Relaxed structures from a DFT study of these cases:
- a 2-atom Rh cluster on bare TaC(100)
- a single Rh adatom on bare TaC(100)
- a 3-atom Rh cluster on bare TaC(100)
- a 4-atom Rh cluster on bare TaC(100)
- a 5-atom Rh cluster on bare TaC(100)
- a 6-atom Rh cluster on bare TaC(100)

They can include metastable forms and reference structures, such as a clean host or a free molecule. Learned potentials proposed many of the starting structures, and made any amorphous part.

A slab (C52Rh3Ta52), relaxed in PBEsol with the first 52 atoms held:
107
Lattice="11.3545 0 0 0 11.3545 0 0 0 25.2" pbc="T T F"
C 0 0 2
Ta 2.184 0.437 2
C 4.367 0.873 2
Ta 6.551 1.31 2
C 8.734 1.747 2
Ta 10.918 2.184 2
C 1.747 2.62 2
Ta 3.93 3.057 2
C 6.114 3.494 2
Ta 8.298 3.93 2
C 10.481 4.367 2
Ta 1.31 4.804 2
C 3.494 5.24 2
Ta 5.677 5.677 2
C 7.861 6.114 2
Ta 10.044 6.551 2
C 0.873 6.987 2
Ta 3.057 7.424 2
C 5.24 7.861 2
Ta 7.424 8.298 2
C 9.608 8.734 2
Ta 0.437 9.171 2
C 2.62 9.608 2
Ta 4.804 10.044 2
C 6.987 10.481 2
Ta 9.171 10.918 2
Ta 0 0 4.227
C 2.184 0.437 4.227
Ta 4.367 0.873 4.227
C 6.551 1.31 4.227
Ta 8.734 1.747 4.227
C 10.918 2.184 4.227
Ta 1.747 2.62 4.227
C 3.93 3.057 4.227
Ta 6.114 3.494 4.227
C 8.298 3.93 4.227
Ta 10.481 4.367 4.227
C 1.31 4.804 4.227
Ta 3.494 5.24 4.227
C 5.677 5.677 4.227
Ta 7.861 6.114 4.227
C 10.044 6.551 4.227
Ta 0.873 6.987 4.227
C 3.057 7.424 4.227
Ta 5.24 7.861 4.227
C 7.424 8.298 4.227
Ta 9.608 8.734 4.227
C 0.437 9.171 4.227
Ta 2.62 9.608 4.227
C 4.804 10.044 4.227
Ta 6.987 10.481 4.227
C 9.171 10.918 4.227
Ta 2.183 0.42 6.397
Ta 6.55 1.327 6.397
Ta 10.907 2.185 6.385
Ta 3.94 3.048 6.381
Ta 1.302 4.805 6.37
Ta 5.691 5.667 6.384
Ta 3.042 7.435 6.384
Ta 7.432 8.297 6.37
Ta 4.793 10.053 6.381
Ta 9.181 10.916 6.385
C 0.001 0 6.464
C 4.367 0.873 6.455
C 8.732 1.747 6.464
C 1.75 2.612 6.457
C 6.112 3.494 6.465
Ta 8.302 3.947 6.466
C 10.489 4.359 6.485
C 3.497 5.239 6.457
C 7.85 6.124 6.487
Ta 10.044 6.551 6.469
C 0.884 6.978 6.487
C 5.236 7.863 6.457
C 9.598 8.742 6.485
Ta 0.431 9.154 6.466
C 2.621 9.607 6.465
C 6.984 10.489 6.457
Ta 0.014 0.043 8.545
Ta 4.367 0.874 8.524
Ta 8.72 1.704 8.545
Ta 1.772 2.608 8.515
Ta 6.077 3.472 8.549
Ta 3.509 5.231 8.511
C 10.044 6.551 8.544
Ta 5.225 7.871 8.511
Ta 2.656 9.63 8.549
Ta 6.962 10.493 8.515
C 8.274 3.9 8.588
Ta 10.544 4.301 8.623
Ta 7.777 6.157 8.628
Ta 0.956 6.945 8.628
Ta 9.544 8.801 8.623
C 0.459 9.201 8.588
C 2.188 0.437 8.706
C 6.546 1.31 8.706
C 10.926 2.178 8.713
C 3.925 3.054 8.707
C 1.326 4.79 8.682
C 5.665 5.686 8.702
C 3.068 7.415 8.702
C 7.408 8.312 8.682
C 4.809 10.048 8.707
C 9.162 10.924 8.713
Rh 8.566 4.349 10.421
Rh 10.044 6.551 10.414
Rh 0.168 8.753 10.421

A slab (C52Rh3Ta52, net moment 0.8 μB), relaxed in RPBE with the first 52 atoms held:
107
Lattice="11.3545 0 0 0 11.3545 0 0 0 25.2" pbc="T T F"
C 0 0 2
Ta 2.184 0.437 2
C 4.367 0.873 2
Ta 6.551 1.31 2
C 8.734 1.747 2
Ta 10.918 2.184 2
C 1.747 2.62 2
Ta 3.93 3.057 2
C 6.114 3.494 2
Ta 8.298 3.93 2
C 10.481 4.367 2
Ta 1.31 4.804 2
C 3.494 5.24 2
Ta 5.677 5.677 2
C 7.861 6.114 2
Ta 10.044 6.551 2
C 0.873 6.987 2
Ta 3.057 7.424 2
C 5.24 7.861 2
Ta 7.424 8.298 2
C 9.608 8.734 2
Ta 0.437 9.171 2
C 2.62 9.608 2
Ta 4.804 10.044 2
C 6.987 10.481 2
Ta 9.171 10.918 2
Ta 0 0 4.227
C 2.184 0.437 4.227
Ta 4.367 0.873 4.227
C 6.551 1.31 4.227
Ta 8.734 1.747 4.227
C 10.918 2.184 4.227
Ta 1.747 2.62 4.227
C 3.93 3.057 4.227
Ta 6.114 3.494 4.227
C 8.298 3.93 4.227
Ta 10.481 4.367 4.227
C 1.31 4.804 4.227
Ta 3.494 5.24 4.227
C 5.677 5.677 4.227
Ta 7.861 6.114 4.227
C 10.044 6.551 4.227
Ta 0.873 6.987 4.227
C 3.057 7.424 4.227
Ta 5.24 7.861 4.227
C 7.424 8.298 4.227
Ta 9.608 8.734 4.227
C 0.437 9.171 4.227
Ta 2.62 9.608 4.227
C 4.804 10.044 4.227
Ta 6.987 10.481 4.227
C 9.171 10.918 4.227
Ta 2.177 0.433 6.416
Ta 6.557 1.314 6.416
Ta 10.909 2.178 6.43
Ta 3.942 3.069 6.431
Ta 1.316 4.819 6.429
Ta 10.044 6.551 6.41
Ta 7.419 8.283 6.429
Ta 4.792 10.033 6.431
Ta 9.179 10.924 6.43
C 4.367 0.874 6.506
C 8.733 1.748 6.5
C 1.746 2.623 6.503
C 6.114 3.489 6.525
Ta 8.282 3.934 6.45
C 10.477 4.366 6.507
C 3.486 5.231 6.538
Ta 5.662 5.686 6.53
C 7.864 6.113 6.521
C 0.87 6.989 6.521
Ta 3.072 7.415 6.53
C 5.248 7.87 6.538
C 9.611 8.735 6.506
Ta 0.452 9.167 6.45
C 2.62 9.613 6.525
C 6.989 10.479 6.503
C 0.002 11.353 6.5
Ta 11.349 0.001 8.603
Ta 4.367 0.873 8.595
Ta 8.74 1.746 8.603
Ta 1.735 2.607 8.595
Ta 10.481 4.355 8.6
C 5.701 5.66 8.616
C 3.034 7.442 8.615
Ta 9.608 8.746 8.6
Ta 6.999 10.495 8.595
Ta 6.13 3.462 8.667
Ta 3.454 5.186 8.748
Ta 7.897 6.109 8.661
Ta 0.837 6.993 8.662
Ta 5.28 7.916 8.747
Ta 2.605 9.639 8.666
C 2.185 0.439 8.8
C 6.549 1.308 8.8
C 10.913 2.186 8.795
C 3.917 3.048 8.782
C 8.301 3.924 8.791
C 1.303 4.792 8.782
C 10.044 6.551 8.808
C 7.431 8.31 8.782
C 0.433 9.177 8.791
C 4.817 10.054 8.782
C 9.175 10.915 8.795
Rh 5.507 5.787 10.556
Rh 3.224 7.311 10.556
Rh 4.354 6.531 12.624

A slab (C52Rh3Ta52, net moment 0.4 μB), relaxed in PBEsol with the first 52 atoms held:
107
Lattice="11.3545 0 0 0 11.3545 0 0 0 25.2" pbc="T T F"
C 0 0 2
Ta 2.184 0.437 2
C 4.367 0.873 2
Ta 6.551 1.31 2
C 8.734 1.747 2
Ta 10.918 2.184 2
C 1.747 2.62 2
Ta 3.93 3.057 2
C 6.114 3.494 2
Ta 8.298 3.93 2
C 10.481 4.367 2
Ta 1.31 4.804 2
C 3.494 5.24 2
Ta 5.677 5.677 2
C 7.861 6.114 2
Ta 10.044 6.551 2
C 0.873 6.987 2
Ta 3.057 7.424 2
C 5.24 7.861 2
Ta 7.424 8.298 2
C 9.608 8.734 2
Ta 0.437 9.171 2
C 2.62 9.608 2
Ta 4.804 10.044 2
C 6.987 10.481 2
Ta 9.171 10.918 2
Ta 0 0 4.227
C 2.184 0.437 4.227
Ta 4.367 0.873 4.227
C 6.551 1.31 4.227
Ta 8.734 1.747 4.227
C 10.918 2.184 4.227
Ta 1.747 2.62 4.227
C 3.93 3.057 4.227
Ta 6.114 3.494 4.227
C 8.298 3.93 4.227
Ta 10.481 4.367 4.227
C 1.31 4.804 4.227
Ta 3.494 5.24 4.227
C 5.677 5.677 4.227
Ta 7.861 6.114 4.227
C 10.044 6.551 4.227
Ta 0.873 6.987 4.227
C 3.057 7.424 4.227
Ta 5.24 7.861 4.227
C 7.424 8.298 4.227
Ta 9.608 8.734 4.227
C 0.437 9.171 4.227
Ta 2.62 9.608 4.227
C 4.804 10.044 4.227
Ta 6.987 10.481 4.227
C 9.171 10.918 4.227
Ta 2.18 0.431 6.38
Ta 6.554 1.315 6.38
Ta 10.909 2.177 6.388
Ta 3.944 3.069 6.392
Ta 8.28 3.936 6.404
Ta 1.317 4.82 6.39
Ta 10.044 6.551 6.377
Ta 7.418 8.281 6.389
Ta 0.454 9.165 6.404
Ta 4.791 10.033 6.392
Ta 9.18 10.924 6.388
C 4.367 0.873 6.461
C 8.732 1.749 6.458
C 1.746 2.624 6.459
C 6.115 3.489 6.477
C 10.477 4.366 6.462
C 3.486 5.229 6.489
Ta 5.659 5.688 6.478
C 7.863 6.112 6.474
C 0.871 6.989 6.474
Ta 3.074 7.412 6.478
C 5.248 7.872 6.488
C 9.612 8.735 6.462
C 2.619 9.612 6.477
C 6.988 10.477 6.459
C 0.003 11.352 6.458
Ta 11.349 -0.001 8.525
Ta 4.367 0.873 8.52
Ta 8.739 1.748 8.525
Ta 1.736 2.606 8.518
Ta 10.481 4.356 8.523
C 5.706 5.658 8.534
C 3.03 7.445 8.534
Ta 9.608 8.745 8.523
Ta 6.998 10.495 8.518
Ta 6.128 3.466 8.584
Ta 7.894 6.111 8.579
Ta 0.84 6.991 8.579
Ta 2.606 9.635 8.583
C 2.185 0.438 8.705
C 6.549 1.309 8.705
C 10.913 2.186 8.698
C 3.916 3.048 8.693
C 8.3 3.925 8.7
C 1.303 4.791 8.691
Ta 3.453 5.183 8.662
C 10.045 6.551 8.714
Ta 5.281 7.918 8.658
C 7.431 8.31 8.691
C 0.434 9.177 8.7
C 4.818 10.053 8.693
C 9.176 10.915 8.698
Rh 5.485 5.796 10.428
Rh 3.243 7.294 10.428
Rh 4.324 6.483 12.416

A slab (C52Rh4Ta52), relaxed in r2SCAN+rVV10 with the first 52 atoms held:
108
Lattice="11.3545 0 0 0 11.3545 0 0 0 25.2" pbc="T T F"
C 0 0 2
Ta 2.184 0.437 2
C 4.367 0.873 2
Ta 6.551 1.31 2
C 8.734 1.747 2
Ta 10.918 2.184 2
C 1.747 2.62 2
Ta 3.93 3.057 2
C 6.114 3.494 2
Ta 8.298 3.93 2
C 10.481 4.367 2
Ta 1.31 4.804 2
C 3.494 5.24 2
Ta 5.677 5.677 2
C 7.861 6.114 2
Ta 10.044 6.551 2
C 0.873 6.987 2
Ta 3.057 7.424 2
C 5.24 7.861 2
Ta 7.424 8.298 2
C 9.608 8.734 2
Ta 0.437 9.171 2
C 2.62 9.608 2
Ta 4.804 10.044 2
C 6.987 10.481 2
Ta 9.171 10.918 2
Ta 0 0 4.227
C 2.184 0.437 4.227
Ta 4.367 0.873 4.227
C 6.551 1.31 4.227
Ta 8.734 1.747 4.227
C 10.918 2.184 4.227
Ta 1.747 2.62 4.227
C 3.93 3.057 4.227
Ta 6.114 3.494 4.227
C 8.298 3.93 4.227
Ta 10.481 4.367 4.227
C 1.31 4.804 4.227
Ta 3.494 5.24 4.227
C 5.677 5.677 4.227
Ta 7.861 6.114 4.227
C 10.044 6.551 4.227
Ta 0.873 6.987 4.227
C 3.057 7.424 4.227
Ta 5.24 7.861 4.227
C 7.424 8.298 4.227
Ta 9.608 8.734 4.227
C 0.437 9.171 4.227
Ta 2.62 9.608 4.227
C 4.804 10.044 4.227
Ta 6.987 10.481 4.227
C 9.171 10.918 4.227
Ta 2.191 0.416 6.399
Ta 10.912 2.181 6.375
Ta 3.955 3.043 6.385
Ta 1.298 4.809 6.367
Ta 5.689 5.671 6.367
Ta 3.032 7.438 6.385
Ta 7.429 8.3 6.375
Ta 4.797 10.065 6.399
Ta 9.171 10.918 6.39
C 4.371 0.875 6.478
Ta 6.564 1.332 6.481
C 8.748 1.742 6.504
C 1.756 2.614 6.477
C 6.106 3.503 6.506
Ta 8.296 3.932 6.49
C 10.491 4.358 6.497
C 3.494 5.24 6.474
C 7.851 6.123 6.497
Ta 10.046 6.549 6.49
C 0.881 6.978 6.506
C 5.231 7.866 6.477
C 9.594 8.739 6.504
Ta 0.424 9.149 6.481
C 2.616 9.606 6.478
C 6.983 10.486 6.476
C 0.005 11.349 6.476
Ta 1.771 2.611 8.53
Ta 3.494 5.24 8.528
Ta 5.217 7.87 8.53
Ta 0.033 0.028 8.557
Ta 4.338 0.859 8.566
C 6.527 1.275 8.631
C 8.308 3.946 8.56
Ta 10.555 4.31 8.648
Ta 7.787 6.17 8.648
C 10.034 6.535 8.56
C 0.461 9.206 8.631
Ta 2.649 9.622 8.566
Ta 6.954 10.453 8.557
C 2.184 0.441 8.736
Ta 8.79 1.692 8.654
C 10.932 2.177 8.721
C 3.928 3.062 8.72
Ta 6.047 3.533 8.659
C 1.327 4.792 8.709
C 5.66 5.689 8.709
Ta 0.94 6.948 8.659
C 3.06 7.418 8.72
C 7.41 8.304 8.721
Ta 9.552 8.789 8.654
C 4.803 10.04 8.736
C 9.171 10.918 8.729
Rh 8.409 4.111 10.442
Rh 9.934 6.371 10.442
Rh 6.897 1.844 10.463
Rh 0.09 8.637 10.463

A slab (C52Rh4Ta52), relaxed in r2SCAN+rVV10 with the first 52 atoms held:
108
Lattice="11.3545 0 0 0 11.3545 0 0 0 25.2" pbc="T T F"
C 0 0 2
Ta 2.184 0.437 2
C 4.367 0.873 2
Ta 6.551 1.31 2
C 8.734 1.747 2
Ta 10.918 2.184 2
C 1.747 2.62 2
Ta 3.93 3.057 2
C 6.114 3.494 2
Ta 8.298 3.93 2
C 10.481 4.367 2
Ta 1.31 4.804 2
C 3.494 5.24 2
Ta 5.677 5.677 2
C 7.861 6.114 2
Ta 10.044 6.551 2
C 0.873 6.987 2
Ta 3.057 7.424 2
C 5.24 7.861 2
Ta 7.424 8.298 2
C 9.608 8.734 2
Ta 0.437 9.171 2
C 2.62 9.608 2
Ta 4.804 10.044 2
C 6.987 10.481 2
Ta 9.171 10.918 2
Ta 0 0 4.227
C 2.184 0.437 4.227
Ta 4.367 0.873 4.227
C 6.551 1.31 4.227
Ta 8.734 1.747 4.227
C 10.918 2.184 4.227
Ta 1.747 2.62 4.227
C 3.93 3.057 4.227
Ta 6.114 3.494 4.227
C 8.298 3.93 4.227
Ta 10.481 4.367 4.227
C 1.31 4.804 4.227
Ta 3.494 5.24 4.227
C 5.677 5.677 4.227
Ta 7.861 6.114 4.227
C 10.044 6.551 4.227
Ta 0.873 6.987 4.227
C 3.057 7.424 4.227
Ta 5.24 7.861 4.227
C 7.424 8.298 4.227
Ta 9.608 8.734 4.227
C 0.437 9.171 4.227
Ta 2.62 9.608 4.227
C 4.804 10.044 4.227
Ta 6.987 10.481 4.227
C 9.171 10.918 4.227
Ta 2.195 0.439 6.398
Ta 10.918 2.189 6.377
Ta 8.292 3.909 6.395
Ta 1.327 4.805 6.405
Ta 5.664 5.667 6.388
Ta 10.056 6.547 6.382
Ta 3.068 7.436 6.401
Ta 7.409 8.305 6.389
Ta 0.439 9.166 6.382
Ta 9.155 10.931 6.393
C -0.001 0.001 6.48
C 4.354 0.871 6.49
Ta 6.525 1.306 6.522
C 8.734 1.745 6.493
C 1.743 2.622 6.493
Ta 3.947 3.045 6.489
C 6.121 3.5 6.509
C 10.486 4.367 6.479
C 3.494 5.246 6.493
C 7.863 6.111 6.477
C 0.88 6.988 6.477
C 5.242 7.859 6.49
C 9.605 8.734 6.476
C 2.614 9.61 6.495
Ta 4.814 10.063 6.491
C 6.995 10.477 6.51
Ta 10.482 4.381 8.543
Ta 7.878 6.125 8.538
Ta 0.876 6.982 8.547
Ta 9.626 8.727 8.538
Ta 11.35 11.349 8.542
C 6.585 1.316 8.573
Ta 8.773 1.754 8.603
Ta 1.694 2.628 8.599
C 3.908 3.087 8.577
Ta 3.482 5.264 8.597
Ta 5.245 7.838 8.592
Ta 2.574 9.584 8.599
C 4.791 10.01 8.579
C 2.156 0.434 8.685
Ta 4.273 0.858 8.708
C 10.92 2.184 8.74
Ta 6.164 3.558 8.679
C 8.305 3.943 8.714
C 1.304 4.816 8.717
C 5.697 5.689 8.723
C 10.049 6.549 8.715
C 3.052 7.419 8.732
C 7.443 8.288 8.709
C 0.434 9.174 8.726
Ta 7.057 10.437 8.677
C 9.175 10.903 8.715
Rh 6.341 1.279 10.461
Rh 4.108 2.844 10.462
Rh 4.888 10.319 10.463
Rh 4.366 0.877 11.97

A slab (C52Rh4Ta52), relaxed in r2SCAN+rVV10 with the first 52 atoms held:
108
Lattice="11.3545 0 0 0 11.3545 0 0 0 25.2" pbc="T T F"
C 0 0 2
Ta 2.184 0.437 2
C 4.367 0.873 2
Ta 6.551 1.31 2
C 8.734 1.747 2
Ta 10.918 2.184 2
C 1.747 2.62 2
Ta 3.93 3.057 2
C 6.114 3.494 2
Ta 8.298 3.93 2
C 10.481 4.367 2
Ta 1.31 4.804 2
C 3.494 5.24 2
Ta 5.677 5.677 2
C 7.861 6.114 2
Ta 10.044 6.551 2
C 0.873 6.987 2
Ta 3.057 7.424 2
C 5.24 7.861 2
Ta 7.424 8.298 2
C 9.608 8.734 2
Ta 0.437 9.171 2
C 2.62 9.608 2
Ta 4.804 10.044 2
C 6.987 10.481 2
Ta 9.171 10.918 2
Ta 0 0 4.227
C 2.184 0.437 4.227
Ta 4.367 0.873 4.227
C 6.551 1.31 4.227
Ta 8.734 1.747 4.227
C 10.918 2.184 4.227
Ta 1.747 2.62 4.227
C 3.93 3.057 4.227
Ta 6.114 3.494 4.227
C 8.298 3.93 4.227
Ta 10.481 4.367 4.227
C 1.31 4.804 4.227
Ta 3.494 5.24 4.227
C 5.677 5.677 4.227
Ta 7.861 6.114 4.227
C 10.044 6.551 4.227
Ta 0.873 6.987 4.227
C 3.057 7.424 4.227
Ta 5.24 7.861 4.227
C 7.424 8.298 4.227
Ta 9.608 8.734 4.227
C 0.437 9.171 4.227
Ta 2.62 9.608 4.227
C 4.804 10.044 4.227
Ta 6.987 10.481 4.227
C 9.171 10.918 4.227
Ta 2.184 0.42 6.405
Ta 6.546 1.309 6.382
Ta 10.924 2.183 6.375
Ta 3.927 3.046 6.383
Ta 8.311 3.946 6.393
Ta 1.289 4.807 6.396
Ta 5.684 5.692 6.389
Ta 3.047 7.437 6.388
Ta 4.816 10.033 6.401
Ta 9.173 10.906 6.398
C 0.001 0.004 6.494
C 4.367 0.866 6.478
C 8.735 1.748 6.48
C 1.747 2.614 6.48
C 6.114 3.497 6.476
C 10.48 4.367 6.494
C 3.49 5.238 6.477
C 7.856 6.106 6.51
Ta 10.039 6.576 6.524
C 0.879 6.979 6.509
C 5.238 7.859 6.49
Ta 7.443 8.288 6.491
C 9.606 8.748 6.491
Ta 0.425 9.154 6.489
C 2.626 9.607 6.493
C 6.989 10.488 6.495
Ta 4.362 0.871 8.547
Ta 8.729 1.751 8.543
Ta 1.76 2.619 8.544
Ta 6.106 3.475 8.538
Ta 3.505 5.223 8.539
Ta 0.009 0.053 8.599
Ta 10.488 4.329 8.603
C 10.05 6.516 8.576
Ta 5.217 7.856 8.592
C 7.389 8.31 8.577
C 0.466 9.193 8.575
Ta 2.644 9.619 8.598
Ta 6.963 10.527 8.599
C 2.196 0.442 8.718
C 6.554 1.313 8.727
C 10.918 2.181 8.74
C 3.928 3.052 8.715
C 8.283 3.925 8.715
C 1.323 4.795 8.715
C 5.668 5.657 8.709
Ta 7.816 6.043 8.677
Ta 0.938 6.936 8.678
C 3.069 7.404 8.723
Ta 9.591 8.83 8.711
C 4.799 10.049 8.732
C 9.168 10.945 8.686
Rh 10.009 6.764 10.463
Rh 7.692 8.209 10.46
Rh 0.23 8.992 10.459
Rh 9.606 8.758 11.955

A slab (C52Rh4Ta52), relaxed in RPBE with the first 52 atoms held:
108
Lattice="11.3545 0 0 0 11.3545 0 0 0 25.2" pbc="T T F"
C 0 0 2
Ta 2.184 0.437 2
C 4.367 0.873 2
Ta 6.551 1.31 2
C 8.734 1.747 2
Ta 10.918 2.184 2
C 1.747 2.62 2
Ta 3.93 3.057 2
C 6.114 3.494 2
Ta 8.298 3.93 2
C 10.481 4.367 2
Ta 1.31 4.804 2
C 3.494 5.24 2
Ta 5.677 5.677 2
C 7.861 6.114 2
Ta 10.044 6.551 2
C 0.873 6.987 2
Ta 3.057 7.424 2
C 5.24 7.861 2
Ta 7.424 8.298 2
C 9.608 8.734 2
Ta 0.437 9.171 2
C 2.62 9.608 2
Ta 4.804 10.044 2
C 6.987 10.481 2
Ta 9.171 10.918 2
Ta 0 0 4.227
C 2.184 0.437 4.227
Ta 4.367 0.873 4.227
C 6.551 1.31 4.227
Ta 8.734 1.747 4.227
C 10.918 2.184 4.227
Ta 1.747 2.62 4.227
C 3.93 3.057 4.227
Ta 6.114 3.494 4.227
C 8.298 3.93 4.227
Ta 10.481 4.367 4.227
C 1.31 4.804 4.227
Ta 3.494 5.24 4.227
C 5.677 5.677 4.227
Ta 7.861 6.114 4.227
C 10.044 6.551 4.227
Ta 0.873 6.987 4.227
C 3.057 7.424 4.227
Ta 5.24 7.861 4.227
C 7.424 8.298 4.227
Ta 9.608 8.734 4.227
C 0.437 9.171 4.227
Ta 2.62 9.608 4.227
C 4.804 10.044 4.227
Ta 6.987 10.481 4.227
C 9.171 10.918 4.227
Ta 2.189 0.417 6.434
Ta 10.914 2.181 6.407
Ta 3.952 3.045 6.419
Ta 1.302 4.809 6.399
Ta 5.686 5.672 6.399
Ta 3.036 7.436 6.419
Ta 7.428 8.3 6.407
Ta 4.798 10.064 6.434
Ta 9.171 10.918 6.424
C 4.371 0.875 6.507
Ta 6.561 1.329 6.506
C 8.746 1.743 6.535
C 1.756 2.615 6.501
C 6.107 3.502 6.537
Ta 8.296 3.932 6.511
C 10.489 4.359 6.527
C 3.494 5.24 6.499
C 7.853 6.122 6.527
Ta 10.046 6.549 6.51
C 0.88 6.979 6.537
C 5.231 7.866 6.501
C 9.596 8.738 6.535
Ta 0.427 9.152 6.506
C 2.617 9.606 6.507
C 6.983 10.487 6.503
C 0.005 11.349 6.503
Ta 0.026 0.026 8.614
Ta 4.337 0.861 8.626
Ta 1.769 2.61 8.583
C 8.306 3.944 8.626
Ta 3.494 5.24 8.582
C 10.036 6.537 8.626
Ta 5.219 7.871 8.583
Ta 2.651 9.62 8.626
Ta 6.961 10.455 8.613
C 6.531 1.285 8.689
Ta 8.784 1.699 8.711
Ta 6.052 3.53 8.716
Ta 10.551 4.314 8.697
Ta 7.791 6.167 8.697
Ta 0.935 6.951 8.716
Ta 9.558 8.782 8.711
C 0.456 9.196 8.689
C 2.183 0.439 8.809
C 10.933 2.175 8.787
C 3.924 3.062 8.79
C 1.329 4.79 8.776
C 5.659 5.691 8.776
C 3.063 7.419 8.79
C 7.409 8.306 8.787
C 4.804 10.042 8.809
C 9.171 10.918 8.795
Rh 8.392 4.085 10.54
Rh 9.951 6.396 10.54
Rh 6.848 1.775 10.568
Rh 0.139 8.707 10.568

A slab (C52Rh4Ta52), relaxed in PBEsol with the first 52 atoms held:
108
Lattice="11.3545 0 0 0 11.3545 0 0 0 25.2" pbc="T T F"
C 0 0 2
Ta 2.184 0.437 2
C 4.367 0.873 2
Ta 6.551 1.31 2
C 8.734 1.747 2
Ta 10.918 2.184 2
C 1.747 2.62 2
Ta 3.93 3.057 2
C 6.114 3.494 2
Ta 8.298 3.93 2
C 10.481 4.367 2
Ta 1.31 4.804 2
C 3.494 5.24 2
Ta 5.677 5.677 2
C 7.861 6.114 2
Ta 10.044 6.551 2
C 0.873 6.987 2
Ta 3.057 7.424 2
C 5.24 7.861 2
Ta 7.424 8.298 2
C 9.608 8.734 2
Ta 0.437 9.171 2
C 2.62 9.608 2
Ta 4.804 10.044 2
C 6.987 10.481 2
Ta 9.171 10.918 2
Ta 0 0 4.227
C 2.184 0.437 4.227
Ta 4.367 0.873 4.227
C 6.551 1.31 4.227
Ta 8.734 1.747 4.227
C 10.918 2.184 4.227
Ta 1.747 2.62 4.227
C 3.93 3.057 4.227
Ta 6.114 3.494 4.227
C 8.298 3.93 4.227
Ta 10.481 4.367 4.227
C 1.31 4.804 4.227
Ta 3.494 5.24 4.227
C 5.677 5.677 4.227
Ta 7.861 6.114 4.227
C 10.044 6.551 4.227
Ta 0.873 6.987 4.227
C 3.057 7.424 4.227
Ta 5.24 7.861 4.227
C 7.424 8.298 4.227
Ta 9.608 8.734 4.227
C 0.437 9.171 4.227
Ta 2.62 9.608 4.227
C 4.804 10.044 4.227
Ta 6.987 10.481 4.227
C 9.171 10.918 4.227
Ta 2.19 0.416 6.392
Ta 10.913 2.179 6.372
Ta 3.955 3.046 6.38
Ta 1.301 4.808 6.365
Ta 5.686 5.674 6.365
Ta 3.032 7.435 6.38
Ta 7.429 8.303 6.371
Ta 4.797 10.065 6.392
Ta 9.171 10.918 6.385
C 4.367 0.877 6.463
Ta 6.559 1.331 6.463
C 8.744 1.743 6.484
C 1.757 2.612 6.456
C 6.109 3.503 6.486
Ta 8.298 3.934 6.466
C 10.493 4.357 6.479
C 3.494 5.24 6.455
C 7.849 6.125 6.478
Ta 10.044 6.547 6.466
C 0.878 6.978 6.486
C 5.23 7.869 6.456
C 9.598 8.739 6.484
Ta 0.428 9.15 6.463
C 2.62 9.605 6.463
C 6.983 10.488 6.46
C 0.004 11.348 6.46
Ta 0.029 0.025 8.535
Ta 4.338 0.861 8.545
Ta 1.769 2.61 8.507
C 8.309 3.949 8.543
Ta 3.494 5.241 8.505
C 10.032 6.533 8.543
Ta 5.218 7.871 8.507
Ta 2.649 9.62 8.545
Ta 6.958 10.456 8.535
C 6.526 1.278 8.618
Ta 8.793 1.695 8.621
Ta 6.047 3.537 8.625
Ta 10.557 4.309 8.614
Ta 7.785 6.172 8.614
Ta 0.94 6.944 8.625
Ta 9.549 8.786 8.621
C 0.461 9.203 8.618
C 2.184 0.439 8.713
C 10.935 2.174 8.698
C 3.926 3.063 8.698
C 1.33 4.789 8.687
C 5.658 5.692 8.687
C 3.061 7.418 8.698
C 7.407 8.307 8.698
C 4.803 10.042 8.713
C 9.171 10.918 8.706
Rh 6.902 1.853 10.431
Rh 8.409 4.112 10.41
Rh 9.933 6.37 10.41
Rh 0.086 8.629 10.431
